Relaxed structures: I41/amd Sn(100) on P-3m1 Sc2C(0001)

1 cell of Sn(100) on 2 of Sc2C(0001), with [001] along [11-20]; the film is strained by +4.3% and −1.4% in the plane and −0.7% along its normal. The learned potential PET-MAD placed the film on the substrate, for up to three pairs of terminations. DFT then relaxed up to 6 Å on each side of the interface, with the rest of the substrate held and the rest of the film rigid, and the same atoms of each slab alone.

The interface (C6Sc12Sn8), relaxed in r2SCAN+rVV10:
26
Lattice="3.3222 0 0 0 5.7543 0 0 0 38.4" pbc="T T F"
Sc 1.676 0.951 6.939
Sc 0.015 3.829 6.939
C 1.674 2.87 8.103
C 0.013 5.747 8.103
Sc 0.016 1.912 9.373
Sc 1.677 4.789 9.373
Sc 1.661 0.959 12.394
Sc 0 3.836 12.394
C 0 0 13.629
C 1.661 2.877 13.629
Sc 0 1.918 14.863
Sc 1.661 4.795 14.863
Sc 3.17 0.07 17.898
Sc 1.511 2.947 17.898
C 3.165 1.993 19.131
C 1.504 4.87 19.131
Sc 1.503 1.034 20.341
Sc 3.159 3.912 20.34
Sn 3.174 0.082 22.795
Sn 1.442 2.962 22.791
Sn 2.787 0.101 25.664
Sn 1.757 2.977 25.663
Sn 0.215 0.085 28.563
Sn 1.013 2.967 28.561
Sn 2.729 0.094 31.429
Sn 1.795 2.969 31.432

The strained slab of I41/amd Sn(100) alone (Sn8), relaxed in r2SCAN+rVV10:
8
Lattice="3.3222 0 0 0 5.7543 0 0 0 22.4" pbc="T T F"
Sn 3.212 0.144 6.812
Sn 1.118 3.021 6.815
Sn 3.057 0.145 9.701
Sn 1.279 3.021 9.702
Sn 0.105 0.14 12.667
Sn 0.904 3.022 12.665
Sn 2.619 0.15 15.533
Sn 1.686 3.024 15.535
